Relaxed structures from a DFT study of these cases:
- the reaction [C4H12NSi]* + Mo(PhEt)2 → [C4H12NSi]Mo(PhEt)* + PhEt (Mo(PhEt)2 = bis(ethylbenzene)molybdenum) at a full inhibitor layer of bis(dimethylamino)dimethylsilane (bound by SiMe2(NMe2)2 + H* → SiC4H12N* + C2H7N; 2.1 per nm²), less one molecule per cell, on amorphous SiO2 with 4.1 OH per nm²
- bis(ethylbenzene)molybdenum adsorbed on a full inhibitor layer of bis(dimethylamino)dimethylsilane (bound by SiMe2(NMe2)2 + H* → SiC4H12N* + C2H7N; 2.1 per nm²), less one molecule per cell, on amorphous SiO2 with 4.1 OH per nm²
- the reaction O-H* + Mo(PhEt)2 → O-Mo(PhEt)(PhEt·H)* (Mo(PhEt)2 = bis(ethylbenzene)molybdenum) at a full inhibitor layer of bis(dimethylamino)dimethylsilane (bound by SiMe2(NMe2)2 + H* → SiC4H12N* + C2H7N; 2.1 per nm²), less one molecule per cell, on amorphous SiO2 with 4.1 OH per nm²
- bis(ethylbenzene)molybdenum adsorbed on a full inhibitor layer of bis(dimethylamino)dimethylsilane (bound by SiMe2(NMe2)2 + H* → SiC4H12N* + C2H7N; 2.1 per nm²) on amorphous SiO2 with 4.1 OH per nm²
- the reaction [C4H12NSi]* + Mo(PhEt)2 → [C4H12NSi]Mo(PhEt)* + PhEt (Mo(PhEt)2 = bis(ethylbenzene)molybdenum) at a full inhibitor layer of bis(dimethylamino)dimethylsilane (bound by SiMe2(NMe2)2 + H* → SiC4H12N* + C2H7N; 2.1 per nm²) on amorphous SiO2 with 4.1 OH per nm²
- the reaction O-H* + Mo(PhEt)2 → O-Mo(PhEt)(PhEt·H)* (Mo(PhEt)2 = bis(ethylbenzene)molybdenum) at a full inhibitor layer of bis(dimethylamino)dimethylsilane (bound by SiMe2(NMe2)2 + H* → SiC4H12N* + C2H7N; 2.1 per nm²) on amorphous SiO2 with 4.1 OH per nm²

They can include metastable forms and reference structures, such as a clean host or a free molecule. Learned potentials proposed many of the starting structures, and made any amorphous part.

A slab (C24H54MoN2O60Si31), relaxed in r2SCAN+rVV10 with the first 34 atoms held:
172
Lattice="12.0481 0 0 -0.1842 12.0409 0 0 0 30" pbc="T T F"
H 6.495 8.504 6
H 1.397 2.37 6.221
H 5.891 4.253 6.189
H 11.44 11.547 6.236
O 0.269 11.591 6.618
O 0.771 2.226 6.933
O 8.161 3.645 7.092
H 10.633 4.226 7.212
Si 6.606 3.958 7.436
Si 6.571 8.685 7.449
Si 0.771 0.764 7.654
O 7.192 10.182 7.744
H 2.94 4.14 7.884
Si 9.444 3.98 8.027
O 5.941 2.668 8.148
O 7.549 7.546 8.092
O 5.076 8.57 8.086
O 2.237 0.405 8.21
O 6.488 5.182 8.481
O 9.145 0.083 8.704
O 11.695 0.874 8.784
O 9.067 5.368 8.81
O 3.884 10.753 8.875
O 9.703 2.679 8.951
Si 7.654 6.183 8.968
Si 7.948 10.878 9.001
Si 3.326 0.06 9.346
Si 10.2 1.178 9.301
Si 4.285 9.267 9.312
O 8.806 9.659 9.647
O 2.968 8.441 9.835
O 6.863 11.426 10.101
O 5.329 9.28 10.562
O 2.308 11.819 10.685
Si 3.02 4.296 9.33
O 3.009 5.89 9.472
O 4.471 1.164 9.661
Si 5.365 2.513 9.663
O 4.391 3.748 9.99
O 1.814 3.582 10.145
O 7.316 6.456 10.523
Si 2.848 7.024 10.58
O 6.556 2.619 10.773
O 10.344 1.079 10.898
Si 9.186 9.484 11.225
O 1.404 6.798 11.288
O 11.741 3.264 11.532
O 10.652 10.04 11.534
O 4.131 7.033 11.585
Si 1.311 3.31 11.663
O 9.01 7.968 11.733
Si 7.09 11.492 11.707
O 9.061 3.165 11.823
Si 10.484 2.33 11.913
Si 4.97 8.4 11.918
O 7.973 0.856 12.034
Si 7.601 2.419 11.993
Si 7.665 7.089 11.963
Si 2 0.283 12.14
O 8.139 10.344 12.109
O 1.963 1.919 12.218
O 0.314 11.816 12.366
O 6.408 7.971 12.514
O 1.71 4.578 12.626
O 5.845 11.365 12.728
Si 1.176 6.121 12.751
Si 11.398 10.625 12.846
O 3.988 9.259 12.864
O 7.964 5.968 13.065
O 2.743 11.611 13.264
O 10.753 1.824 13.401
O 11.722 6.108 13.368
O 0.22 9.365 13.372
O 7.063 2.783 13.471
H 9.321 3.872 13.556
O 1.939 7.185 13.732
O 10.352 11.274 13.923
Si 3.368 10.279 13.959
Si 1.137 8.475 14.371
Si 5.943 11.338 14.385
Si 10.306 0.755 14.538
O 9.318 4.22 14.458
Si 8.591 5.669 14.528
H 7.987 10.404 14.466
O 8.741 1.077 14.825
O 6.205 0.796 14.949
Si 7.354 1.933 14.862
Si 11.308 6.464 14.929
O 9.721 6.778 14.923
O 2.284 9.491 14.886
O 7.126 10.36 14.894
O 4.557 10.73 14.937
H 1.429 2.857 15.102
H 4.815 6.619 15.153
H 5.732 8.124 15.212
H 2.499 4.232 15.405
O 0.098 7.792 15.416
O 7.467 5.604 15.67
O 11.222 0.889 15.835
C 5.285 7.34 15.829
C 1.857 3.488 15.885
O 11.651 5.25 15.905
H 7.291 3.828 16.043
O 7.178 2.868 16.151
H 11.295 1.765 16.332
H 4.503 7.801 16.435
H 2.493 2.857 16.51
H 2.68 11.439 16.65
Si 6.636 6.527 16.812
Si 0.513 4.288 16.871
H 8.15 8.46 16.88
H 9.688 4.049 17.051
H 4.109 5.282 17.069
H 5.656 9.811 17.07
H 4.247 1.413 17.162
H 11.73 10.948 17.166
H 4.893 3.736 17.443
N 11.484 3.031 17.454
H 1.654 9.397 17.529
C 7.912 7.643 17.566
H 11.228 9.35 17.739
C 2.704 11.831 17.659
C 10.124 3.424 17.828
C 4.736 4.765 17.796
H 8.84 7.098 17.756
C 3.667 0.943 17.949
H 9.497 2.533 17.928
H 1.764 6.159 17.895
N 5.987 5.471 17.989
C 11.779 10.254 18.007
H 6.933 11.748 17.983
C 5.651 10.006 18.134
H 1.05 1.888 18.217
C 1.14 5.343 18.269
C 1.181 9.922 18.363
C 0.037 2.181 18.494
H 7.565 8.085 18.501
H 11.499 1.265 18.603
H 4.342 8.333 18.612
H 7.113 3.808 18.679
H 4.18 4.715 18.74
C 1.996 11.146 18.683
C 6.378 11.101 18.654
H 10.099 3.965 18.784
H 0.306 5.793 18.814
H 11.269 10.722 18.853
H 1.735 4.765 18.98
C 6.831 4.827 18.981
C 4.905 9.173 19.007
H 7.742 5.405 19.144
H 1.209 9.243 19.221
C 3.716 1.444 19.276
Mo 4.194 11.307 19.282
H 4.322 2.312 19.508
H 0.072 2.687 19.468
H 6.306 4.757 19.941
C 6.341 11.374 20.043
C 2.064 11.654 20.008
C 3.008 0.776 20.305
H 7.065 0.183 20.443
C 4.871 9.424 20.403
H 5.171 6.705 20.612
H 3.183 8.207 20.849
H 1.539 11.135 20.803
C 5.594 10.535 20.911
H 3.058 1.143 21.323
C 4.139 8.475 21.309
C 4.956 7.206 21.559
H 5.911 7.444 22.032
H 5.569 10.744 21.976
H 4.419 6.508 22.204
H 3.909 8.975 22.254

A slab (C8H34N2O60Si31), relaxed in r2SCAN+rVV10 with the first 34 atoms held:
135
Lattice="12.0481 0 0 -0.1842 12.0409 0 0 0 27.5" pbc="T T F"
H 6.495 8.504 6
H 1.397 2.37 6.221
H 5.891 4.253 6.189
H 11.44 11.547 6.235
O 0.269 11.591 6.618
O 0.771 2.226 6.933
O 8.161 3.645 7.092
H 10.633 4.226 7.212
Si 6.606 3.958 7.436
Si 6.571 8.685 7.449
Si 0.771 0.764 7.654
O 7.192 10.182 7.743
H 2.94 4.14 7.884
Si 9.444 3.98 8.027
O 5.941 2.668 8.148
O 7.549 7.546 8.092
O 5.076 8.57 8.086
O 2.237 0.405 8.21
O 6.488 5.182 8.481
O 9.145 0.083 8.704
O 11.695 0.874 8.784
O 9.067 5.368 8.81
O 3.884 10.753 8.875
O 9.703 2.679 8.951
Si 7.654 6.183 8.968
Si 7.948 10.878 9
Si 3.326 0.06 9.347
Si 10.2 1.178 9.301
Si 4.285 9.267 9.312
O 8.806 9.659 9.647
O 2.968 8.441 9.835
O 6.863 11.426 10.101
O 5.329 9.28 10.562
O 2.308 11.819 10.685
Si 3.022 4.295 9.33
O 3.017 5.889 9.471
O 4.473 1.163 9.661
Si 5.367 2.512 9.663
O 4.392 3.746 9.992
O 1.814 3.583 10.145
O 7.315 6.456 10.523
Si 2.85 7.024 10.577
O 6.557 2.618 10.775
O 10.341 1.078 10.899
Si 9.188 9.484 11.222
O 1.402 6.797 11.277
O 11.738 3.261 11.529
O 10.657 10.036 11.523
O 4.129 7.036 11.588
Si 1.308 3.308 11.661
O 9.01 7.97 11.732
Si 7.088 11.489 11.708
O 9.06 3.16 11.835
Si 10.484 2.326 11.917
Si 4.968 8.403 11.921
O 7.971 0.852 12.036
Si 7.599 2.415 11.998
Si 7.665 7.091 11.962
Si 2.003 0.281 12.141
O 8.141 10.343 12.109
O 1.962 1.919 12.218
O 0.317 11.812 12.363
O 6.406 7.97 12.516
O 1.699 4.579 12.624
Si 1.167 6.123 12.739
O 5.844 11.358 12.729
Si 11.403 10.618 12.836
O 3.99 9.262 12.87
O 7.973 5.972 13.063
O 11.707 6.121 13.345
O 2.745 11.611 13.267
O 10.764 1.819 13.404
O 0.222 9.357 13.365
O 7.059 2.773 13.477
H 9.302 3.864 13.579
O 1.933 7.179 13.725
O 10.349 11.264 13.906
Si 3.367 10.28 13.97
Si 1.137 8.471 14.368
H 7.957 10.334 14.367
Si 5.947 11.321 14.388
Si 10.312 0.738 14.531
O 9.296 4.222 14.478
Si 8.58 5.676 14.534
O 8.754 1.078 14.823
Si 7.36 1.921 14.865
Si 11.311 6.458 14.915
O 9.724 6.765 14.946
O 2.279 9.488 14.887
O 7.137 10.34 14.872
O 4.558 10.725 14.948
O 6.221 0.777 14.956
H 1.486 2.826 15.065
H 4.572 6.415 15.215
H 5.431 7.953 15.152
H 2.532 4.223 15.327
O 0.095 7.785 15.409
O 7.437 5.637 15.657
O 11.235 0.852 15.828
C 1.914 3.476 15.831
C 5.066 7.174 15.826
O 11.689 5.225 15.857
H 7.292 3.818 16.043
O 7.194 2.859 16.155
H 11.329 1.732 16.302
H 2.579 2.87 16.449
H 4.322 7.633 16.48
H 7.829 8.564 16.669
Si 0.569 4.281 16.819
Si 6.516 6.502 16.766
H 9.75 4.022 17.031
H 4.135 5.014 17.154
N 11.556 3.02 17.424
C 7.617 7.828 17.447
H 5.065 3.57 17.593
C 10.196 3.403 17.808
H 1.833 6.156 17.81
H 8.574 7.439 17.8
H 9.576 2.508 17.913
C 4.825 4.6 17.888
N 6.014 5.423 17.992
H 1.13 1.887 18.162
C 1.208 5.349 18.2
H 7.133 8.352 18.275
C 0.118 2.171 18.454
H 11.585 1.252 18.564
H 0.379 5.81 18.742
H 7.276 3.901 18.757
H 10.172 3.948 18.762
H 4.304 4.564 18.853
H 1.807 4.783 18.916
C 6.943 4.922 18.988
H 7.824 5.563 19.05
H 0.161 2.672 19.43
H 6.472 4.904 19.978

A slab (C8H34N2O60Si31), relaxed in r2SCAN+rVV10 with the first 34 atoms held:
135
Lattice="12.0481 0 0 -0.1842 12.0409 0 0 0 27.5" pbc="T T F"
H 6.495 8.504 6
H 1.397 2.37 6.221
H 5.891 4.253 6.189
H 11.44 11.547 6.235
O 0.269 11.591 6.618
O 0.771 2.226 6.933
O 8.161 3.645 7.092
H 10.633 4.226 7.212
Si 6.606 3.958 7.436
Si 6.571 8.685 7.449
Si 0.771 0.764 7.654
O 7.192 10.182 7.743
H 2.94 4.14 7.884
Si 9.444 3.98 8.027
O 5.941 2.668 8.148
O 7.549 7.546 8.092
O 5.076 8.57 8.086
O 2.237 0.405 8.21
O 6.488 5.182 8.481
O 9.145 0.083 8.704
O 11.695 0.874 8.784
O 9.067 5.368 8.81
O 3.884 10.753 8.875
O 9.703 2.679 8.951
Si 7.654 6.183 8.968
Si 7.948 10.878 9
Si 3.326 0.06 9.347
Si 10.2 1.178 9.301
Si 4.285 9.267 9.312
O 8.806 9.659 9.647
O 2.968 8.441 9.835
O 6.863 11.426 10.101
O 5.329 9.28 10.562
O 2.308 11.819 10.685
Si 3.022 4.301 9.334
O 3.023 5.896 9.474
O 4.475 1.163 9.662
Si 5.369 2.513 9.667
O 4.392 3.746 9.992
O 1.812 3.607 10.161
O 7.32 6.457 10.524
Si 2.85 7.026 10.585
O 6.556 2.624 10.788
O 10.34 1.075 10.899
Si 9.188 9.477 11.216
O 1.41 6.799 11.295
O 11.742 3.248 11.542
O 10.667 10.028 11.465
O 4.133 7.043 11.592
Si 1.311 3.321 11.678
O 9.012 7.968 11.742
Si 7.091 11.489 11.707
O 9.072 3.155 11.848
Si 10.491 2.315 11.926
Si 4.97 8.409 11.924
O 7.977 0.851 12.026
Si 7.608 2.415 12.005
Si 7.669 7.082 11.968
Si 2.004 0.301 12.132
O 8.148 10.343 12.109
O 1.986 1.935 12.217
O 0.301 11.858 12.317
O 6.409 7.969 12.516
O 1.671 4.586 12.653
O 5.846 11.361 12.726
Si 1.143 6.131 12.758
Si 11.438 10.614 12.756
O 3.993 9.267 12.878
O 7.968 5.958 13.066
O 0.326 9.39 13.232
O 11.665 6.174 13.318
O 2.724 11.615 13.264
O 10.773 1.791 13.413
O 7.09 2.757 13.497
H 9.339 3.865 13.632
H 4.973 5.535 13.632
O 1.911 7.176 13.757
O 10.372 11.203 13.853
Si 3.36 10.292 13.968
Si 1.13 8.505 14.329
H 7.882 10.224 14.259
Si 5.942 11.327 14.387
Si 10.304 0.669 14.476
H 4.96 3.991 14.476
O 9.295 4.223 14.527
C 4.748 5.055 14.588
Si 8.543 5.665 14.559
O 8.758 0.994 14.786
H 3.677 5.175 14.766
Si 7.394 1.885 14.873
Si 11.281 6.526 14.892
O 2.27 9.504 14.89
O 7.142 10.358 14.861
O 4.543 10.754 14.944
O 6.22 0.781 14.963
O 9.679 6.762 14.97
H 5.818 8.144 15.095
O -0.015 7.933 15.322
O 7.368 5.619 15.647
O 11.23 0.834 15.792
O 11.847 5.364 15.828
Si 5.723 5.845 15.954
C 5.479 7.678 16.021
O 7.286 2.782 16.194
H 7.533 3.715 16.155
H 4.422 7.92 16.158
H 11.347 0.077 16.368
H 4.247 3.495 16.656
H 6.038 8.157 16.827
H 1.495 3.171 17.131
H 11.855 2.701 17.196
H 2.392 6.011 17.31
N 5.332 5.113 17.444
Si 0.098 5.144 17.457
C 0.55 3.361 17.646
C 4.625 3.858 17.611
H 1.295 7.324 17.728
H 8.81 4.864 17.864
C 1.512 6.269 17.907
H 5.277 3.081 18.025
H 9.538 7.211 17.957
H 9.957 3.58 18.284
H 3.771 3.987 18.289
N 10.756 5.526 18.385
C 9.649 4.598 18.524
H 6.398 6.555 18.544
H 11.181 7.583 18.505
C 10.346 6.895 18.635
H 0.677 3.087 18.695
C 5.835 5.634 18.7
H 1.783 6.152 18.959
H 6.502 4.915 19.192
H 5.012 5.854 19.394
H 9.267 4.604 19.553
H 9.976 7.005 19.663

A slab (C24H54MoN2O60Si31), relaxed in r2SCAN+rVV10 with the first 34 atoms held:
172
Lattice="12.0481 0 0 -0.1842 12.0409 0 0 0 30" pbc="T T F"
H 6.495 8.504 6
H 1.397 2.37 6.221
H 5.891 4.253 6.189
H 11.44 11.547 6.236
O 0.269 11.591 6.618
O 0.771 2.226 6.933
O 8.161 3.645 7.092
H 10.633 4.226 7.212
Si 6.606 3.958 7.436
Si 6.571 8.685 7.449
Si 0.771 0.764 7.654
O 7.192 10.182 7.744
H 2.94 4.14 7.884
Si 9.444 3.98 8.027
O 5.941 2.668 8.148
O 7.549 7.546 8.092
O 5.076 8.57 8.086
O 2.237 0.405 8.21
O 6.488 5.182 8.481
O 9.145 0.083 8.704
O 11.695 0.874 8.784
O 9.067 5.368 8.81
O 3.884 10.753 8.875
O 9.703 2.679 8.951
Si 7.654 6.183 8.968
Si 7.948 10.878 9.001
Si 3.326 0.06 9.346
Si 10.2 1.178 9.301
Si 4.285 9.267 9.312
O 8.806 9.659 9.647
O 2.968 8.441 9.835
O 6.863 11.426 10.101
O 5.329 9.28 10.562
O 2.308 11.819 10.685
Si 3.004 4.298 9.335
O 2.971 5.892 9.49
O 4.473 1.169 9.667
Si 5.364 2.525 9.662
O 4.381 3.755 9.987
O 1.805 3.58 10.157
O 7.318 6.462 10.52
Si 2.825 7.03 10.599
O 6.574 2.676 10.748
O 10.353 1.082 10.904
Si 9.187 9.5 11.228
O 1.394 6.797 11.341
O 10.658 10.047 11.525
O 11.762 3.233 11.588
O 4.123 7.037 11.59
Si 1.329 3.302 11.684
O 9.008 7.984 11.741
Si 7.093 11.518 11.701
O 9.101 3.165 11.87
Si 4.975 8.397 11.91
O 7.965 0.892 11.973
Si 10.507 2.294 11.97
Si 7.618 2.457 11.968
Si 7.67 7.094 11.958
Si 2.013 0.289 12.136
O 8.143 10.37 12.112
O 2.015 1.922 12.225
O 0.315 11.856 12.352
O 6.409 7.969 12.513
O 1.729 4.568 12.65
O 5.846 11.412 12.724
Si 1.178 6.098 12.806
Si 11.422 10.641 12.825
O 4.023 9.272 12.863
O 7.95 5.961 13.054
O 0.315 9.401 13.292
O 2.752 11.604 13.253
O 7.036 2.82 13.433
O 10.786 1.789 13.464
O 11.744 6.05 13.485
H 9.405 3.915 13.681
O 1.947 7.171 13.769
H 5.094 5.326 13.892
O 10.389 11.25 13.928
Si 3.397 10.286 13.953
Si 1.167 8.502 14.339
H 7.96 10.438 14.332
Si 5.938 11.394 14.38
Si 8.555 5.74 14.541
Si 10.268 0.719 14.595
O 8.66 1.011 14.635
O 9.302 4.296 14.562
Si 7.343 1.938 14.792
H 2.063 2.404 14.828
O 6.143 0.861 14.945
C 4.773 5.107 14.915
O 9.673 6.884 14.871
O 2.345 9.462 14.873
O 7.159 10.455 14.868
O 4.567 10.764 14.94
H 4.799 4.022 15.034
H 3.736 5.439 15.005
Si 11.259 6.568 14.981
H 5.727 8.165 14.967
H 1.177 0.45 15.329
O 0.059 7.917 15.367
H 2.046 3.97 15.608
C 1.692 2.943 15.7
H 0.601 2.951 15.658
O 7.438 5.723 15.689
H 0.026 10.292 15.831
O 10.909 0.911 16.013
C 5.597 7.851 16.004
H 2.402 11.69 16.003
O 7.283 2.843 16.121
H 7.7 3.712 16.082
Si 5.842 6.023 16.123
O 11.548 5.507 16.151
C 1.376 12.013 16.234
H 4.592 8.142 16.32
H 6.318 8.429 16.583
C 0.455 10.895 16.617
H 3.292 2.158 16.894
H 8.456 10.404 16.86
H 8.254 0.83 17.045
C 2.209 2.316 16.997
H 5.042 3.537 17.246
H 2.354 5.543 17.247
C 1.623 0.981 17.328
H 9.229 6.062 17.555
H 1.819 7.185 17.609
N 5.554 5.514 17.731
Si -0.065 5.588 17.741
C 8.872 10.972 17.68
C 8.768 0.314 17.84
H 2.082 2.995 17.843
H 11.736 3.09 17.76
C 1.706 6.136 17.897
C 0.448 10.37 17.914
Mo 10.865 11.932 17.851
C 5.214 4.161 18.119
H 0.142 9.354 18.133
C 11.646 3.913 18.47
C 9.536 6.458 18.523
N 10.962 6.757 18.536
C 1.293 0.613 18.598
H 6.041 7.378 18.576
H 6.018 3.69 18.7
H 4.306 4.155 18.739
H 8.945 7.363 18.705
H 9.795 9.269 18.672
C 9.603 10.331 18.726
C 9.35 1.098 18.844
H 10.619 3.893 18.844
H 9.183 2.167 18.864
H 2.085 6.022 18.916
C 5.796 6.361 18.88
C 0.681 11.317 18.944
H 0.254 3.706 19.319
H 9.25 5.727 19.298
H 1.373 1.34 19.401
H 6.623 5.98 19.496
H 4.905 6.408 19.522
C 10.176 0.476 19.835
H 0.388 7.51 19.838
C 10.032 11.088 19.836
C 11.386 7.212 19.851
H 0.687 11.026 19.985
H 10.797 8.081 20.162
H 11.255 6.444 20.633
H 10.636 10.601 20.594
H 10.949 2.258 20.689
C 10.692 1.246 21.011
H 11.616 0.78 21.372
H 8.746 1.78 21.811
C 9.668 1.302 22.147
H 9.414 0.297 22.489
H 10.054 1.864 22.999

A slab (C24H54MoN2O60Si31), relaxed in r2SCAN+rVV10 with the first 34 atoms held:
172
Lattice="12.0481 0 0 -0.1842 12.0409 0 0 0 30" pbc="T T F"
H 6.495 8.504 6
H 1.397 2.37 6.221
H 5.891 4.253 6.189
H 11.44 11.547 6.236
O 0.269 11.591 6.618
O 0.771 2.226 6.933
O 8.161 3.645 7.092
H 10.633 4.226 7.212
Si 6.606 3.958 7.436
Si 6.571 8.685 7.449
Si 0.771 0.764 7.654
O 7.192 10.182 7.744
H 2.94 4.14 7.884
Si 9.444 3.98 8.027
O 5.941 2.668 8.148
O 7.549 7.546 8.092
O 5.076 8.57 8.086
O 2.237 0.405 8.21
O 6.488 5.182 8.481
O 9.145 0.083 8.704
O 11.695 0.874 8.784
O 9.067 5.368 8.81
O 3.884 10.753 8.875
O 9.703 2.679 8.951
Si 7.654 6.183 8.968
Si 7.948 10.878 9.001
Si 3.326 0.06 9.346
Si 10.2 1.178 9.301
Si 4.285 9.267 9.312
O 8.806 9.659 9.647
O 2.968 8.441 9.835
O 6.863 11.426 10.101
O 5.329 9.28 10.562
O 2.308 11.819 10.685
Si 3.002 4.299 9.335
O 2.969 5.893 9.493
O 4.473 1.169 9.667
Si 5.363 2.526 9.662
O 4.378 3.755 9.986
O 1.801 3.58 10.156
O 7.316 6.462 10.519
Si 2.824 7.031 10.601
O 6.57 2.68 10.751
O 10.359 1.09 10.904
Si 9.187 9.5 11.227
O 1.394 6.798 11.345
O 10.659 10.049 11.521
O 11.761 3.241 11.597
O 4.122 7.039 11.592
Si 1.329 3.305 11.685
O 9.009 7.985 11.738
Si 7.097 11.521 11.702
O 9.098 3.173 11.871
Si 4.977 8.396 11.911
O 7.976 0.894 11.953
Si 10.502 2.303 11.971
Si 7.621 2.457 11.965
Si 7.672 7.092 11.956
Si 2.014 0.292 12.135
O 8.144 10.37 12.114
O 2.014 1.924 12.224
O 0.317 11.856 12.35
O 6.411 7.964 12.514
O 1.736 4.568 12.65
O 5.857 11.426 12.735
Si 1.182 6.097 12.811
Si 11.43 10.636 12.818
O 4.029 9.278 12.863
O 7.966 5.956 13.045
O 0.323 9.393 13.277
O 2.754 11.608 13.25
O 7.04 2.796 13.436
O 10.774 1.795 13.467
O 11.751 6.044 13.496
H 9.41 3.916 13.794
O 1.954 7.169 13.771
H 5.067 5.325 13.879
O 10.406 11.241 13.931
Si 3.396 10.29 13.951
Si 1.173 8.502 14.334
H 7.947 10.417 14.356
Si 5.935 11.39 14.391
Si 10.27 0.706 14.588
O 8.655 0.965 14.614
Si 8.532 5.793 14.555
O 9.252 4.331 14.651
Si 7.352 1.91 14.789
H 1.988 2.441 14.816
C 4.785 5.053 14.901
O 9.68 6.915 14.853
O 2.342 9.469 14.869
O 7.14 10.431 14.882
O 4.558 10.771 14.944
O 6.141 0.855 14.972
H 4.902 3.972 14.99
H 3.726 5.295 15.016
Si 11.258 6.58 14.984
H 5.537 8.161 14.979
H 1.172 0.46 15.314
O 0.066 7.926 15.366
H 1.959 4 15.611
H 0.533 2.955 15.677
C 1.624 2.966 15.7
O 7.405 5.87 15.679
H 0.019 10.303 15.819
O 10.899 0.921 16.008
C 5.418 7.833 16.013
H 2.397 11.703 15.994
O 7.357 2.834 16.109
H 7.989 3.562 16.059
Si 5.797 6.025 16.116
O 11.529 5.528 16.167
C 1.369 12.025 16.22
H 4.393 8.051 16.321
H 6.094 8.456 16.601
C 0.451 10.906 16.604
H 3.258 2.195 16.857
H 8.441 10.448 16.868
C 2.175 2.337 16.981
H 8.261 0.877 17.078
H 5.084 3.498 17.211
C 1.61 0.995 17.315
H 2.342 5.578 17.258
H 9.214 6.102 17.551
H 1.802 7.223 17.597
N 5.537 5.482 17.718
C 8.869 11.004 17.689
H 2.056 3.01 17.834
H 11.708 3.123 17.801
Si -0.077 5.623 17.754
C 8.778 0.348 17.863
C 1.692 6.178 17.9
C 0.452 10.378 17.9
Mo 10.873 11.948 17.85
C 5.254 4.113 18.091
H 0.142 9.363 18.12
C 11.651 3.953 18.507
C 9.519 6.485 18.525
N 10.944 6.791 18.543
C 1.297 0.619 18.588
H 6.087 3.66 18.647
H 5.976 7.349 18.582
H 4.36 4.066 18.73
H 8.925 7.385 18.719
H 9.783 9.285 18.657
C 9.602 10.348 18.723
C 9.375 1.119 18.868
H 9.217 2.188 18.901
H 10.642 3.943 18.927
H 2.074 6.079 18.919
C 5.774 6.319 18.875
C 0.694 11.321 18.932
H 0.294 3.749 19.329
H 9.236 5.742 19.29
H 1.377 1.345 19.392
H 6.627 5.96 19.468
H 4.896 6.325 19.537
C 10.208 0.481 19.845
C 10.05 11.093 19.833
C 11.362 7.241 19.862
H 0.362 7.541 19.854
H 0.703 11.026 19.971
H 10.768 8.107 20.174
H 11.23 6.47 20.64
H 10.657 10.593 20.581
H 11.047 2.239 20.687
C 10.753 1.24 21.015
H 11.659 0.742 21.377
H 8.836 1.863 21.819
C 9.736 1.343 22.153
H 9.436 0.352 22.497
H 10.149 1.889 23.004

A slab (C8H34N2O60Si31), relaxed in r2SCAN+rVV10 with the first 34 atoms held:
135
Lattice="12.0481 0 0 -0.1842 12.0409 0 0 0 27.5" pbc="T T F"
H 6.495 8.504 6
H 1.397 2.37 6.221
H 5.891 4.253 6.189
H 11.44 11.547 6.235
O 0.269 11.591 6.618
O 0.771 2.226 6.933
O 8.161 3.645 7.092
H 10.633 4.226 7.212
Si 6.606 3.958 7.436
Si 6.571 8.685 7.449
Si 0.771 0.764 7.654
O 7.192 10.182 7.743
H 2.94 4.14 7.884
Si 9.444 3.98 8.027
O 5.941 2.668 8.148
O 7.549 7.546 8.092
O 5.076 8.57 8.086
O 2.237 0.405 8.21
O 6.488 5.182 8.481
O 9.145 0.083 8.704
O 11.695 0.874 8.784
O 9.067 5.368 8.81
O 3.884 10.753 8.875
O 9.703 2.679 8.951
Si 7.654 6.183 8.968
Si 7.948 10.878 9
Si 3.326 0.06 9.347
Si 10.2 1.178 9.301
Si 4.285 9.267 9.312
O 8.806 9.659 9.647
O 2.968 8.441 9.835
O 6.863 11.426 10.101
O 5.329 9.28 10.562
O 2.308 11.819 10.685
Si 3.018 4.295 9.33
O 3.01 5.889 9.472
O 4.473 1.164 9.662
Si 5.365 2.515 9.663
O 4.388 3.748 9.991
O 1.811 3.581 10.144
O 7.318 6.455 10.525
Si 2.847 7.024 10.578
O 6.557 2.634 10.772
O 10.342 1.076 10.899
Si 9.186 9.486 11.224
O 1.401 6.801 11.282
O 11.742 3.254 11.54
O 10.658 10.032 11.522
O 4.13 7.036 11.584
Si 1.312 3.306 11.663
O 9.007 7.972 11.737
Si 7.086 11.493 11.707
O 9.069 3.159 11.839
Si 10.489 2.317 11.924
Si 4.967 8.404 11.92
O 7.964 0.86 12.022
Si 7.601 2.424 11.992
Si 7.666 7.09 11.965
Si 2.004 0.28 12.141
O 8.143 10.351 12.109
O 1.97 1.917 12.217
O 0.316 11.814 12.357
O 6.403 7.964 12.518
O 1.703 4.579 12.622
Si 1.165 6.121 12.742
O 5.838 11.365 12.725
Si 11.413 10.611 12.831
O 3.991 9.257 12.876
O 7.968 5.972 13.071
O 11.704 6.118 13.346
O 2.738 11.604 13.268
O 10.769 1.802 13.409
O 0.24 9.354 13.351
O 7.063 2.787 13.472
H 9.306 3.863 13.57
O 1.933 7.172 13.732
H 5.003 5.655 13.803
O 10.368 11.247 13.915
Si 3.365 10.276 13.973
Si 1.137 8.466 14.37
H 7.983 10.417 14.417
Si 5.936 11.343 14.385
Si 10.297 0.718 14.526
O 9.312 4.216 14.471
Si 8.573 5.662 14.542
H 4.809 4.137 14.675
O 8.725 1.026 14.758
Si 7.363 1.91 14.846
C 4.734 5.222 14.77
O 6.184 0.809 14.938
H 0.982 2.638 14.877
Si 11.308 6.449 14.919
O 2.282 9.479 14.893
O 7.14 10.392 14.881
O 4.554 10.735 14.946
H 3.691 5.489 14.956
O 9.718 6.743 14.966
H 2.362 3.708 15.145
H 6.018 8.235 15.313
O 0.083 7.786 15.402
C 1.596 3.115 15.645
O 7.434 5.6 15.667
O 11.156 0.855 15.864
O 11.711 5.222 15.857
H 7.482 3.756 16.1
Si 5.834 5.91 16.094
H 2.1 2.318 16.197
O 7.265 2.815 16.162
C 5.684 7.745 16.23
H 11.169 1.73 16.355
H 4.645 8.035 16.406
Si 0.517 4.143 16.743
H 4.144 3.723 16.942
H 6.285 8.162 17.04
H 9.707 4.258 17.1
N 11.39 3.055 17.465
N 5.561 5.13 17.589
H 2.233 5.715 17.586
C 4.809 3.906 17.785
H 5.466 3.035 17.891
C 10.095 3.6 17.874
H 9.378 2.787 18.016
C 1.445 5.104 18.034
H 0.861 1.789 18.212
C 11.941 2.191 18.516
H 6.993 6.345 18.536
H 0.766 5.777 18.565
H 11.273 1.343 18.685
H 4.195 3.985 18.689
C 6.427 5.43 18.713
H 10.164 4.164 18.815
H 1.918 4.452 18.77
H 7.148 4.618 18.894
H 0.018 2.727 19.466
H 5.844 5.567 19.632
